Relaxed structures: Ti2GeAsTe2

In Ti2GeAsTe2, a fraction x of the Ge atoms was replaced by Sn. Every composition used one cell of 12 atoms with 2 of these sites, and the atoms and the lattice relaxed.

Ti2GeAsTe2 (P-4m2), relaxed in r2SCAN+D3(BJ) (our DFT code):
{"group": "P-4m2", "cell": {"a": 3.646, "c": 9.546}, "sites": [["As", "1b", 0.5, 0.5, 0], ["Ge", "1a", 0, 0, 0], ["Te", "2g", 0, 0.5, 0.3404], ["Ti", "2g", 0, 0.5, 0.7941]]}

Ti2GeAsTe2 (P-4m2), relaxed in LDA (VASP):
{"group": "P-4m2", "cell": {"a": 3.623, "c": 9.081}, "sites": [["As", "1b", 0.5, 0.5, 0], ["Ge", "1a", 0, 0, 0], ["Te", "2g", 0, 0.5, 0.3494], ["Ti", "2g", 0, 0.5, 0.7857]]}

Ti2GeAsTe2 (P-4m2), relaxed in HSE06+D3(BJ) (our DFT code):
{"group": "P-4m2", "cell": {"a": 3.615, "c": 8.772}, "sites": [["As", "1b", 0.5, 0.5, 0], ["Ge", "1a", 0, 0, 0], ["Te", "2g", 0, 0.5, 0.3554], ["Ti", "2g", 0, 0.5, 0.78]]}

Ti4SnGeAs2Te4 (I-42m), relaxed in rVV10 (our DFT code):
{"group": "I-42m", "cell": {"a": 5.58, "c": 16.508}, "sites": [["As", "4c", 0, 0.5, 0], ["Ge", "2b", 0, 0, 0.5], ["Sn", "2a", 0, 0, 0], ["Te", "8i", 0.245, 0.245, 0.813], ["Ti", "8i", 0.24, 0.24, 0.6243]]}

Ti4SnGeAs2Te4 (I-42m), relaxed in LDA (VASP):
{"group": "I-42m", "cell": {"a": 5.386, "c": 16.031}, "sites": [["As", "4c", 0, 0.5, 0], ["Ge", "2b", 0, 0, 0.5], ["Sn", "2a", 0, 0, 0], ["Te", "8i", 0.2442, 0.2442, 0.8122], ["Ti", "8i", 0.2398, 0.2398, 0.6245]]}

Ti4SnGeAs2Te4 (I-42m), relaxed in HSE06+D3(BJ) (our DFT code):
{"group": "I-42m", "cell": {"a": 5.369, "c": 15.728}, "sites": [["As", "4c", 0, 0.5, 0], ["Ge", "2b", 0, 0, 0.5], ["Sn", "2a", 0, 0, 0], ["Te", "8i", 0.2442, 0.2442, 0.8121], ["Ti", "8i", 0.2403, 0.2403, 0.6251]]}
